Relaxed structures from a DFT study of an O vacancy near the interface of HfO2/SiO2 on Si(001)

They can include metastable forms and reference structures, such as a clean host or a free molecule. Learned potentials proposed many of the starting structures, and made any amorphous part.

A periodic cell (H4Hf33O129Si122), relaxed in r2SCAN:
288
Lattice="10.8885 0 0 0 10.8885 0 1.0762 -0.3654 37.9438" pbc="T T T"
O 2.863 2.743 0.127
O 8.332 8.134 0.183
Si 9.482 9.285 0.241
Si 4.043 3.869 0.268
Si 2.034 7.082 0.292
Si 1.602 1.748 0.417
Si 4.134 9.428 0.413
Si 7.219 6.99 0.487
Si 7.523 1.811 0.556
Si 9.195 3.593 0.589
Si 0.271 8.16 1.502
Si 2.842 0.075 1.612
Si 5.687 2.799 1.637
Si 8.504 0.035 1.698
Si 3.033 5.496 1.673
Si 5.65 8.215 1.732
Si 0.113 2.786 1.847
Si 8.327 5.402 1.784
Si 4.287 1.401 2.969
Si 1.579 4.188 3.046
Si 9.809 6.816 2.972
Si 1.542 9.541 2.979
Si 7.052 9.592 3.034
Si 6.941 4.12 3.143
Si 4.348 6.819 3.103
Si 9.796 1.311 3.183
Si 5.644 0.044 4.372
Si 8.36 2.721 4.429
Si 2.941 2.764 4.36
Si 0.229 5.509 4.423
Si 2.924 8.203 4.37
Si 8.423 8.182 4.351
Si 0.27 -0.039 4.477
Si 5.653 5.484 4.514
Si 4.297 9.557 5.749
Si 1.619 1.39 5.771
Si 6.993 1.379 5.774
Si 4.263 4.1 5.791
Si 9.746 4.108 5.76
Si 1.581 6.862 5.771
Si 7.07 6.852 5.785
Si 9.748 9.514 5.784
Si 2.961 0.033 7.146
Si 8.372 0.01 7.105
Si 0.224 2.742 7.119
Si 5.646 2.745 7.129
Si 2.92 5.487 7.126
Si 8.402 5.464 7.149
Si 5.673 8.204 7.125
Si 0.216 8.174 7.154
Si 4.323 1.393 8.515
Si 9.727 1.375 8.468
Si 1.571 4.128 8.483
Si 7.009 4.097 8.49
Si 4.305 6.824 8.485
Si 9.752 6.821 8.528
Si 1.58 9.544 8.491
Si 7.036 9.559 8.496
Si 11.064 -0.009 9.825
Si 8.355 2.719 9.846
Si 2.962 2.795 9.831
Si 5.7 0.036 9.862
Si 5.656 5.458 9.857
Si 11.104 5.454 9.878
Si 2.958 8.193 9.851
Si 8.374 8.188 9.873
Si 1.569 1.392 11.072
Si 9.69 4.095 11.193
Si 1.591 6.831 11.214
Si 6.996 6.827 11.222
Si 4.36 9.547 11.196
Si 7.033 1.369 11.284
Si 4.323 4.115 11.27
Si 9.712 9.547 11.265
Si 2.972 0.096 12.404
Si 11.065 2.665 12.433
Si 2.968 5.523 12.605
Si 8.345 5.47 12.578
Si 5.684 8.191 12.633
Si 11.114 8.181 12.58
Si 8.333 -0.03 12.696
Si 5.681 2.737 12.658
Si 1.532 4.049 13.715
Si 1.673 9.615 13.749
Si 4.283 1.321 13.937
Si 9.789 1.333 13.929
Si 9.737 6.823 13.939
Si 7.017 4.128 14.032
Si 4.256 6.926 14.05
Si 7.005 9.491 14.16
Si 2.624 2.523 15.072
Si 10.94 5.188 15.081
Si 0.559 0.189 15.168
Si 8.731 2.973 15.194
Si 3.28 8.779 15.227
Si 5.096 10.407 15.248
Si 5.851 5.77 15.316
Si 8.241 7.853 15.467
O 1.57 1.394 15.619
O 9.847 4.088 15.689
O 7.059 6.771 15.774
H 0.843 5.814 16.165
O 3.048 3.339 16.413
O 8.175 2.192 16.52
H 5.37 -0.048 16.649
O 11.195 10.25 16.568
O 5.109 5.412 16.725
O 2.486 8.652 16.693
O 8.906 8.107 16.959
Si 1.279 9.363 17.54
O 6.458 3.544 17.897
Si 7.848 2.719 18.015
Si 2.579 3.39 17.961
O 10.022 5.92 17.994
O 1.054 3.982 18.084
Si 5.302 4.65 18.127
Si 9.78 7.511 18.2
O 11.219 8.251 18.235
O 9.208 3.48 18.512
O 2.669 1.906 18.575
O 3.813 4.221 18.643
Si 10.488 4.501 18.65
O 1.96 10.265 18.699
O 7.443 1.503 18.976
O 5.939 5.571 19.3
Si 2.059 0.767 19.527
O 8.998 7.745 19.634
O 11.444 1.282 19.895
O 6.655 10.073 19.99
O 10.711 4.751 20.224
Si 7.522 0.547 20.262
O 9.118 0.256 20.45
Si 6.372 5.186 20.814
O 2.923 0.588 20.878
Si 10.381 1.034 21.061
O 7.816 4.53 21.093
Si 9.185 7.992 21.23
Hf 5.985 8.8 21.317
O 5.268 4.153 21.444
O 6.366 6.659 21.517
O 10.352 8.954 21.6
O 7.064 1.212 21.654
O 3.238 5.757 21.671
Hf 9.707 4.466 21.831
O 10.02 2.418 21.906
O 4.134 8.23 21.894
O 9.309 6.58 22.084
O 7.842 8.569 22.058
O 2.834 3.142 22.175
Si 3.873 4.364 22.199
O 1.535 7.695 22.161
O 11.037 0.281 22.342
Si 2.999 7.183 22.379
O 5.378 10.277 22.581
Hf 3.133 1.033 22.791
Hf 0.68 9.233 23.134
O 11.278 4.811 23.154
Hf 7.567 6.633 23.336
O 2.572 9.956 23.295
Hf 6.563 0.849 23.54
O 4.886 1.954 23.592
O 1.578 1.811 23.744
O 6.456 5.005 23.827
O 3.825 4.598 23.857
Hf 10.421 1.537 23.962
O 8.394 1.979 24.014
O 8.846 4.862 23.956
O 5.866 7.612 24.048
O 3.331 7.204 24.055
Hf 4.425 9.191 24.133
Hf 1.832 3.825 24.181
Hf 10.415 6.03 24.738
O 11.448 7.826 24.67
O 10.621 10.6 24.741
O 8.714 7.448 24.793
O 6.21 10.143 24.893
Hf 7.49 3.604 25.019
Hf 5.025 5.92 24.991
O 3.705 0.329 25.072
O 10.983 3.066 25.266
O 1.363 5.475 25.475
O 6.566 1.666 25.554
Hf 4.526 2.193 25.73
O 2.701 3.004 25.907
O 5.573 4.006 25.936
Hf 2.144 7.309 26.017
O 3.703 8.766 26.037
O 6.682 6.268 26.332
O 3.745 6.014 26.516
O 8.59 9.76 26.529
O 9.769 5.985 26.612
Hf 6.81 -0.247 26.755
Hf 8.283 7.577 26.788
Hf 10.509 10.412 26.797
O 1.442 0.766 26.86
O 7.977 3.75 26.915
O 1.269 9.112 26.879
Hf 3.008 10.465 26.915
O 9.907 1.442 27.045
Hf 0.919 2.705 27.162
O 4.677 0.882 27.364
O 6.471 8.818 27.561
Hf 6.489 4.908 27.896
O 9.957 7.934 28.023
O 1.933 6.895 28.078
O 7.246 1.12 28.203
O 10.371 3.901 28.209
O 2.218 3.783 28.324
Hf 8.856 2.485 28.388
O 4.883 3.658 28.457
Hf 3.36 5.46 28.505
O 8.003 6.164 28.554
Hf 9.934 5.842 28.753
O 5.203 6.387 28.856
O 2.765 9.705 28.881
O 10.603 10.32 28.883
Hf 11.706 8.497 28.982
Hf 5.574 1.869 29.208
O 0.909 1.852 29.36
O 7.273 3.457 29.409
Hf 5.738 8.331 29.383
O 5.379 10.471 29.685
O 3.701 1.492 29.901
O 11.053 6.918 30.111
Hf 2.338 2.962 30.203
O 9.259 1.872 30.279
O 2.899 5.09 30.391
O 7.354 8.211 30.358
Hf 3.575 10.358 30.543
Hf 10.881 0.477 30.592
O 9.502 4.655 30.737
O 4.38 8.451 30.917
O 0.91 9.34 30.89
O 5.819 2.492 31.239
Hf 7.895 3.235 31.401
O 1.933 0.808 31.623
O 1.013 3.664 31.648
Si 7.692 8.404 31.927
Si 10.538 4.489 31.955
O 3.464 3.348 32.087
O 7.044 4.92 32.083
Hf 11.134 7.857 32.144
O 9.15 7.833 32.18
O 9.862 0.089 32.28
O 2.373 7.176 32.261
O 7.447 9.948 32.309
Si 4.802 2.571 32.518
Hf 2.45 5.131 32.487
O 7.781 1.697 32.627
O 11.202 5.798 32.617
O 6.495 7.584 32.749
O 3.19 9.79 32.76
Si 8.389 0.241 32.926
O 4.241 1.077 32.873
Hf 4.024 7.893 32.91
Si 2.728 0.436 33.02
O 4.728 5.952 33.016
O 9.727 3.585 33.067
Si 6.385 5.94 33.115
O 5.424 3.288 33.841
O 11.171 8.744 33.906
O 1.91 0.759 34.335
O 2.431 5.193 34.413
O 8.245 0.061 34.548
O 7.211 5.841 34.511
Si 9.967 3.431 34.73
O 11.49 2.865 35.057
O 9.283 7.464 35.239
O 3.474 2.525 35.324
O 8.764 2.51 35.254
O 9.645 4.907 35.287
Si 2.557 6.587 35.316
Si 1.941 1.951 35.449
Si 5.099 2.786 35.376
Si 10.781 8.145 35.352
O 6.181 1.555 35.527
Si 8.507 6.065 35.48
Si 7.796 1.237 35.563
O 11.876 7.015 35.688
O 5.44 3.805 36.603
O 10.813 9.239 36.587
O 2.934 5.959 36.818
O 1.853 1.274 36.918
O 7.875 6.005 36.974
O 8.155 0.782 37.061
H 10.764 3.649 37.205
H 5.871 9.65 37.159
O 4.127 7.944 37.852

A periodic cell (H4Hf33O129Si122, charge +2), relaxed in r2SCAN:
288
Lattice="10.8885 0 0 0 10.8885 0 1.0762 -0.3654 37.9438" pbc="T T T"
O 2.879 2.603 0.152
O 8.23 7.943 0.211
Si 3.862 9.018 0.301
Si 9.455 9.008 0.339
Si 1.595 1.633 0.448
Si 4.063 3.72 0.378
Si 1.801 6.686 0.418
Si 7.49 1.607 0.616
Si 7.056 6.872 0.575
Si 9.103 3.414 0.695
Si 2.737 10.701 1.533
Si 0.166 7.894 1.642
Si 5.646 2.57 1.704
Si 8.462 10.71 1.731
Si 8.188 5.236 1.815
Si 2.991 5.277 1.796
Si 5.473 8.066 1.768
Si 0.067 2.616 1.885
Si 4.191 1.156 2.95
Si 1.464 9.355 3.013
Si 6.939 9.429 3.047
Si 1.506 3.991 3.128
Si 9.67 6.597 3.064
Si 9.739 1.13 3.21
Si 6.86 3.931 3.202
Si 4.265 6.657 3.188
Si 2.872 2.542 4.382
Si 2.847 8.05 4.43
Si 8.302 8.014 4.388
Si 5.565 10.768 4.405
Si 8.309 2.553 4.463
Si 0.146 5.325 4.485
Si 0.201 10.673 4.513
Si 5.58 5.308 4.567
Si 1.551 1.21 5.813
Si 6.921 1.225 5.796
Si 4.182 3.915 5.812
Si 9.68 3.932 5.816
Si 1.495 6.705 5.81
Si 6.989 6.684 5.838
Si 9.657 9.349 5.803
Si 4.232 9.4 5.795
Si 2.852 5.328 7.144
Si 8.305 10.752 7.127
Si 5.588 2.599 7.155
Si 11.06 2.582 7.16
Si 8.345 5.314 7.188
Si 11.027 8.029 7.181
Si 5.609 8.053 7.167
Si 2.907 10.77 7.188
Si 9.664 1.228 8.493
Si 4.268 1.256 8.544
Si 1.512 3.986 8.515
Si 6.946 3.957 8.516
Si 4.237 6.674 8.506
Si 1.513 9.401 8.513
Si 6.977 9.421 8.525
Si 9.69 6.682 8.561
Si 11.014 10.751 9.845
Si 5.655 -0.086 9.887
Si 8.306 2.592 9.864
Si 2.919 2.672 9.857
Si 5.606 5.332 9.876
Si 11.058 5.331 9.905
Si 2.904 8.063 9.865
Si 8.326 8.066 9.9
Si 1.522 1.269 11.086
Si 9.639 3.978 11.208
Si 1.546 6.719 11.235
Si 6.943 6.712 11.237
Si 4.306 9.43 11.205
Si 6.991 1.255 11.304
Si 4.281 4 11.291
Si 9.669 9.433 11.286
Si 2.933 -0.013 12.419
Si 11.029 2.559 12.438
Si 2.941 5.427 12.615
Si 8.305 5.37 12.586
Si 5.644 8.095 12.638
Si 11.086 8.088 12.597
Si 5.653 2.637 12.674
Si 8.305 10.761 12.713
Si 1.5 3.955 13.703
Si 1.634 9.527 13.782
Si 4.253 1.224 13.939
Si 9.76 1.244 13.944
Si 9.704 6.734 13.935
Si 6.98 4.042 14.046
Si 4.219 6.847 14.058
Si 6.97 9.4 14.159
Si 2.61 2.455 15.063
Si 10.925 5.113 15.064
Si 0.542 0.133 15.192
Si 8.719 2.911 15.185
Si 3.259 8.705 15.248
Si 5.831 5.715 15.31
Si 5.073 10.323 15.255
Si 8.223 7.781 15.459
O 1.554 1.342 15.637
O 9.836 4.021 15.691
O 7.055 6.69 15.786
H 0.842 5.745 16.134
O 3.066 3.31 16.377
O 8.184 2.155 16.535
O 11.193 10.217 16.609
H 5.353 -0.132 16.655
O 5.064 5.41 16.721
O 2.495 8.62 16.735
O 8.902 8.073 16.944
Si 1.286 9.335 17.568
Si 2.617 3.364 17.925
O 6.532 3.633 17.879
Si 7.88 2.75 17.999
O 10.028 5.899 17.967
O 1.096 3.964 18.075
Si 5.314 4.667 18.116
Si 9.786 7.489 18.177
O 11.224 8.22 18.259
O 2.71 1.868 18.517
O 9.257 3.46 18.529
O 3.848 4.175 18.641
Si 10.53 4.494 18.616
O 1.95 10.238 18.747
O 7.417 1.567 18.974
O 5.919 5.616 19.294
Si 2.083 0.775 19.5
O 9.012 7.734 19.626
O 0.601 1.352 19.875
O 6.707 10.129 19.97
Si 7.562 0.609 20.233
O 10.759 4.792 20.191
O 9.158 0.332 20.414
Si 6.39 5.253 20.793
O 2.945 0.65 20.868
Si 10.416 1.114 21.023
O 7.849 4.638 21.098
Si 9.235 8.048 21.198
Hf 6.031 8.863 21.277
O 5.318 4.212 21.464
O 6.374 6.725 21.507
O 7.125 1.286 21.631
O 10.388 9.037 21.554
O 3.298 5.841 21.683
Hf 9.749 4.545 21.78
O 10.051 2.495 21.882
O 4.176 8.329 21.92
O 7.883 8.614 22.027
O 9.387 6.661 22.101
O 1.576 7.778 22.148
O 2.858 3.243 22.177
Si 3.923 4.442 22.204
O 11.068 0.372 22.321
Si 3.04 7.269 22.371
O 5.447 10.355 22.547
Hf 3.155 1.135 22.756
O 11.307 4.9 23.13
Hf 0.718 9.334 23.083
Hf 7.603 6.704 23.29
O 2.609 10.053 23.286
Hf 6.6 0.956 23.489
O 4.929 2.064 23.538
O 1.608 1.917 23.738
O 6.486 5.091 23.849
Hf 10.458 1.649 23.918
O 3.876 4.667 23.874
O 8.434 2.093 24.006
O 8.88 4.963 23.959
O 5.909 7.696 24.038
O 3.367 7.288 24.051
Hf 4.478 9.277 24.075
Hf 1.859 3.931 24.159
O 11.476 7.955 24.641
O 10.66 -0.164 24.728
Hf 10.46 6.152 24.669
O 8.737 7.56 24.752
O 6.237 10.263 24.867
O 3.735 0.48 25.022
Hf 7.545 3.716 25.011
Hf 5.062 6.031 24.987
O 11.017 3.178 25.262
O 1.394 5.604 25.439
O 6.598 1.795 25.524
Hf 4.559 2.35 25.653
O 2.728 3.134 25.913
O 5.616 4.134 25.994
Hf 2.171 7.451 25.97
O 3.738 8.898 25.992
O 6.714 6.423 26.353
O 3.776 6.158 26.514
O 8.637 9.902 26.49
O 9.821 6.135 26.571
Hf 6.877 -0.066 26.684
Hf 8.334 7.719 26.721
O 1.317 9.26 26.839
Hf 10.56 10.542 26.76
Hf 3.058 10.629 26.819
O 1.471 0.913 26.863
O 8.016 3.893 26.919
O 9.949 1.571 27.056
Hf 0.967 2.854 27.138
O 4.691 1.08 27.33
O 6.511 8.997 27.504
Hf 6.54 5.066 27.903
O 1.933 7.035 28.044
O 10.023 8.097 27.968
O 7.268 1.275 28.184
O 10.407 4.051 28.232
O 2.245 3.987 28.318
Hf 8.894 2.629 28.356
Hf 3.413 5.653 28.477
O 4.913 3.884 28.568
O 8.089 6.282 28.559
Hf 10.022 6.022 28.665
O 2.827 9.858 28.794
O 5.239 6.612 28.852
O 10.673 10.454 28.888
Hf 0.884 8.651 28.951
Hf 5.616 2.022 29.192
Hf 5.787 8.558 29.285
O 0.991 2.028 29.388
O 7.324 3.597 29.415
O 5.366 -0.23 29.666
O 3.726 1.682 29.886
O 11.067 7.103 30.115
Hf 2.408 3.194 30.181
O 9.302 1.971 30.253
O 7.387 8.389 30.291
O 2.864 5.378 30.39
Hf 3.5 10.594 30.444
Hf 10.926 0.644 30.549
O 4.368 8.672 30.846
O 1.118 9.476 30.876
O 9.599 4.685 30.952
O 5.946 2.519 31.271
Hf 7.967 3.373 31.368
O 2.005 0.935 31.621
O 1.197 3.787 31.739
Si 7.761 8.591 31.847
O 3.698 3.64 31.971
Si 10.719 4.583 32.093
O 7.033 5.049 32.067
O 9.219 8.045 32.149
Hf 11.213 8.002 32.121
O 7.496 10.143 32.211
O 9.974 0.128 32.255
Hf 2.665 5.4 32.45
O 2.5 7.442 32.413
Si 4.917 2.757 32.521
O 11.397 5.96 32.608
O 8.033 1.892 32.685
O 6.542 7.75 32.666
Hf 4.217 8.245 32.698
Si 8.504 0.362 32.891
O 4.254 1.327 32.932
Si 2.761 0.678 33.048
O 4.716 6.21 32.991
O 3.26 10.007 32.98
Si 6.372 6.097 33.062
O 10.065 3.747 33.337
O 5.513 3.457 33.875
O 11.264 8.474 34.054
O 1.829 1.234 34.242
O 2.626 5.15 34.438
O 8.33 0.057 34.487
O 7.024 5.965 34.528
Si 10.044 3.574 34.949
O 9.129 7.414 35.261
O 9.267 2.262 35.366
O 3.682 2.574 35.409
Si 5.312 2.891 35.413
O 11.81 3.546 35.445
Si 10.704 7.832 35.411
O 6.47 1.738 35.461
O 9.276 4.833 35.534
Si 8.019 1.2 35.579
Si 2.143 2.138 35.552
Si 8.245 6.101 35.588
Si 1.681 5.237 35.7
O 11.471 6.384 35.656
O 5.527 3.794 36.741
O 10.962 8.816 36.684
O 1.883 1.307 36.885
O 7.557 6.074 37.036
H 5.574 9.171 36.998
O 8.195 0.641 37.061
O 2.387 5.272 37.132
H 10.603 3.458 37.292
O 3.871 7.476 37.715

A periodic cell (H4Hf33O129Si122, charge +1, net moment 1 μB), relaxed in r2SCAN:
288
Lattice="10.8885 0 0 0 10.8885 0 1.0762 -0.3654 37.9438" pbc="T T T"
O 2.863 2.753 0.152
O 8.335 8.141 0.207
Si 9.487 9.288 0.226
Si 4.045 3.876 0.254
Si 2.037 7.079 0.278
Si 1.601 1.753 0.404
Si 4.139 9.431 0.401
Si 7.529 1.815 0.538
Si 7.223 6.99 0.475
Si 9.203 3.6 0.575
Si 0.277 8.161 1.506
Si 2.848 0.079 1.609
Si 5.693 2.802 1.636
Si 8.507 0.041 1.697
Si 3.035 5.498 1.679
Si 5.654 8.219 1.729
Si 0.112 2.79 1.846
Si 8.334 5.402 1.783
Si 4.292 1.405 2.96
Si 1.582 4.188 3.039
Si 9.813 6.818 2.965
Si 1.546 9.547 2.972
Si 7.057 9.595 3.025
Si 6.945 4.124 3.138
Si 4.351 6.825 3.097
Si 9.797 1.316 3.179
Si 5.649 0.049 4.372
Si 8.363 2.727 4.434
Si 2.945 2.765 4.364
Si 0.232 5.51 4.426
Si 2.927 8.21 4.374
Si 8.427 8.184 4.353
Si 0.273 -0.036 4.478
Si 5.655 5.487 4.514
Si 4.302 9.563 5.745
Si 1.62 1.392 5.769
Si 6.997 1.382 5.772
Si 4.268 4.103 5.788
Si 9.75 4.112 5.76
Si 1.585 6.864 5.767
Si 7.072 6.855 5.782
Si 9.752 9.516 5.781
Si 8.377 0.013 7.11
Si 0.228 2.745 7.125
Si 5.649 2.748 7.134
Si 2.924 5.49 7.131
Si 5.677 8.208 7.129
Si 2.965 0.036 7.151
Si 8.404 5.468 7.154
Si 0.22 8.176 7.158
Si 4.326 1.396 8.515
Si 9.73 1.378 8.469
Si 1.575 4.131 8.484
Si 7.012 4.1 8.49
Si 4.31 6.827 8.484
Si 9.755 6.825 8.528
Si 1.584 9.546 8.49
Si 7.04 9.562 8.496
Si 11.068 -0.006 9.831
Si 2.965 2.798 9.839
Si 5.704 0.039 9.869
Si 8.358 2.721 9.855
Si 5.66 5.462 9.865
Si 11.108 5.458 9.884
Si 2.962 8.196 9.858
Si 8.377 8.19 9.88
Si 1.574 1.392 11.074
Si 9.694 4.099 11.195
Si 1.595 6.835 11.215
Si 7 6.83 11.226
Si 4.366 9.548 11.198
Si 7.035 1.371 11.287
Si 4.327 4.118 11.274
Si 9.715 9.55 11.267
Si 2.976 0.098 12.414
Si 11.07 2.667 12.442
Si 2.971 5.527 12.611
Si 8.349 5.472 12.589
Si 5.689 8.194 12.643
Si 11.117 8.183 12.587
Si 8.336 -0.029 12.703
Si 5.686 2.74 12.667
Si 1.535 4.055 13.716
Si 1.677 9.615 13.75
Si 4.288 1.323 13.943
Si 9.793 1.333 13.929
Si 9.742 6.826 13.944
Si 7.02 4.13 14.038
Si 4.258 6.931 14.052
Si 7.008 9.495 14.166
Si 2.626 2.53 15.081
Si 10.947 5.192 15.092
Si 0.563 0.188 15.178
Si 8.735 2.97 15.206
Si 3.281 8.783 15.239
Si 5.85 5.774 15.329
Si 5.101 10.414 15.259
Si 8.248 7.856 15.479
O 1.571 1.398 15.61
O 9.852 4.088 15.68
O 7.064 6.774 15.764
H 0.853 5.818 16.171
O 3.048 3.349 16.414
O 8.181 2.185 16.523
O 11.201 10.246 16.567
H 5.382 -0.04 16.657
O 5.104 5.425 16.729
O 2.486 8.652 16.694
O 8.913 8.11 16.961
Si 1.282 9.364 17.553
O 6.465 3.555 17.866
Si 7.848 2.723 18.019
Si 2.58 3.394 17.969
O 10.024 5.92 17.982
O 1.056 3.988 18.079
Si 5.308 4.654 18.132
Si 9.783 7.509 18.209
O 11.222 8.249 18.235
O 9.212 3.484 18.501
O 2.67 1.905 18.564
O 3.82 4.22 18.642
Si 10.49 4.506 18.656
O 1.967 10.27 18.698
O 7.428 1.516 18.978
O 5.951 5.571 19.297
Si 2.065 0.772 19.532
O 8.997 7.744 19.633
O 11.449 1.287 19.89
O 6.657 10.078 19.984
O 10.713 4.761 20.223
Si 7.523 0.551 20.261
O 9.122 0.268 20.43
Si 6.381 5.191 20.817
O 2.932 0.594 20.875
Si 10.382 1.04 21.056
O 7.823 4.531 21.084
Si 9.188 7.998 21.231
Hf 5.988 8.809 21.32
O 5.274 4.159 21.439
O 6.376 6.666 21.512
O 10.361 8.96 21.583
O 7.072 1.214 21.654
O 3.244 5.761 21.665
Hf 9.709 4.471 21.837
O 10.023 2.425 21.897
O 4.138 8.234 21.883
O 9.312 6.586 22.082
O 7.849 8.58 22.057
O 2.841 3.146 22.17
Si 3.879 4.369 22.196
O 1.54 7.699 22.153
O 11.033 0.285 22.336
Si 3.004 7.188 22.372
O 5.377 10.287 22.579
Hf 3.142 1.038 22.793
O 11.284 4.818 23.149
Hf 0.684 9.236 23.126
Hf 7.572 6.643 23.337
O 2.575 9.961 23.289
Hf 6.568 0.854 23.541
O 4.893 1.964 23.592
O 1.581 1.815 23.737
O 6.461 5.013 23.823
O 3.83 4.603 23.854
O 8.851 4.867 23.95
Hf 10.425 1.541 23.958
O 8.399 1.986 24.009
O 3.336 7.21 24.048
O 5.869 7.621 24.041
Hf 4.427 9.197 24.13
Hf 1.837 3.83 24.177
Hf 10.421 6.035 24.735
O 11.454 7.83 24.663
O 10.626 10.605 24.736
O 8.721 7.455 24.79
O 6.212 10.149 24.89
Hf 7.495 3.61 25.015
Hf 5.028 5.927 24.986
O 3.707 0.337 25.064
O 10.987 3.073 25.26
O 1.368 5.48 25.471
O 6.572 1.671 25.553
Hf 4.531 2.202 25.727
O 2.705 3.01 25.903
O 5.578 4.013 25.932
Hf 2.148 7.316 26.011
O 3.706 8.772 26.033
O 6.687 6.274 26.326
O 3.75 6.021 26.512
O 8.595 9.766 26.524
O 9.773 5.989 26.608
Hf 6.816 -0.241 26.751
Hf 8.287 7.584 26.783
Hf 10.513 10.419 26.79
O 1.445 0.774 26.857
O 7.981 3.755 26.912
O 1.272 9.118 26.873
Hf 3.011 10.473 26.907
O 9.911 1.45 27.039
Hf 0.922 2.713 27.154
O 4.679 0.889 27.36
O 6.479 8.821 27.555
Hf 6.492 4.915 27.89
O 9.961 7.938 28.02
O 1.933 6.899 28.073
O 7.249 1.124 28.2
O 10.374 3.906 28.207
O 2.221 3.788 28.321
Hf 8.859 2.49 28.381
O 4.886 3.662 28.452
Hf 3.362 5.467 28.498
O 8.006 6.168 28.55
Hf 9.938 5.848 28.746
O 5.205 6.392 28.852
O 2.768 9.709 28.872
O 10.606 10.326 28.878
Hf 0.821 8.503 28.973
Hf 5.577 1.875 29.199
O 0.912 1.857 29.36
O 7.275 3.461 29.405
Hf 5.746 8.335 29.373
O 5.379 10.47 29.677
O 3.706 1.496 29.901
O 11.053 6.926 30.111
Hf 2.342 2.967 30.196
O 9.259 1.875 30.277
O 2.901 5.097 30.388
O 7.36 8.216 30.354
Hf 3.574 10.363 30.53
Hf 10.883 0.483 30.585
O 9.504 4.657 30.738
O 4.383 8.453 30.91
O 0.921 9.347 30.884
O 5.826 2.491 31.236
Hf 7.899 3.237 31.391
O 1.939 0.813 31.622
O 1.021 3.67 31.646
Si 7.695 8.412 31.921
Si 10.544 4.494 31.951
O 3.471 3.356 32.083
O 7.051 4.921 32.085
Hf 11.137 7.86 32.127
O 9.153 7.843 32.186
O 9.868 0.09 32.278
O 2.377 7.182 32.259
O 7.447 9.955 32.306
Si 4.807 2.576 32.51
Hf 2.456 5.138 32.477
O 7.79 1.706 32.636
O 11.205 5.804 32.615
O 6.497 7.589 32.743
O 3.201 9.796 32.758
Si 8.394 0.245 32.919
O 4.247 1.089 32.887
Hf 4.037 7.903 32.885
Si 2.736 0.441 33.014
O 4.731 5.956 33.013
O 9.738 3.588 33.069
Si 6.387 5.945 33.106
O 5.428 3.296 33.837
O 11.186 8.737 33.904
O 1.918 0.764 34.334
O 2.429 5.193 34.411
O 8.252 0.062 34.545
O 7.211 5.849 34.51
Si 9.974 3.435 34.723
O 11.495 2.872 35.067
O 9.289 7.467 35.249
O 3.481 2.529 35.339
O 8.778 2.512 35.266
O 9.648 4.907 35.292
Si 2.559 6.585 35.307
Si 10.791 8.14 35.343
Si 1.946 1.957 35.439
Si 5.105 2.791 35.363
O 6.189 1.566 35.532
Si 8.511 6.066 35.468
Si 7.803 1.241 35.55
O 11.882 7.016 35.711
O 5.442 3.808 36.601
O 10.816 9.241 36.584
O 2.938 5.947 36.819
O 1.855 1.281 36.916
O 7.88 6.008 36.971
O 8.152 0.781 37.056
H 5.873 9.65 37.146
H 10.788 3.67 37.204
O 4.129 7.943 37.863
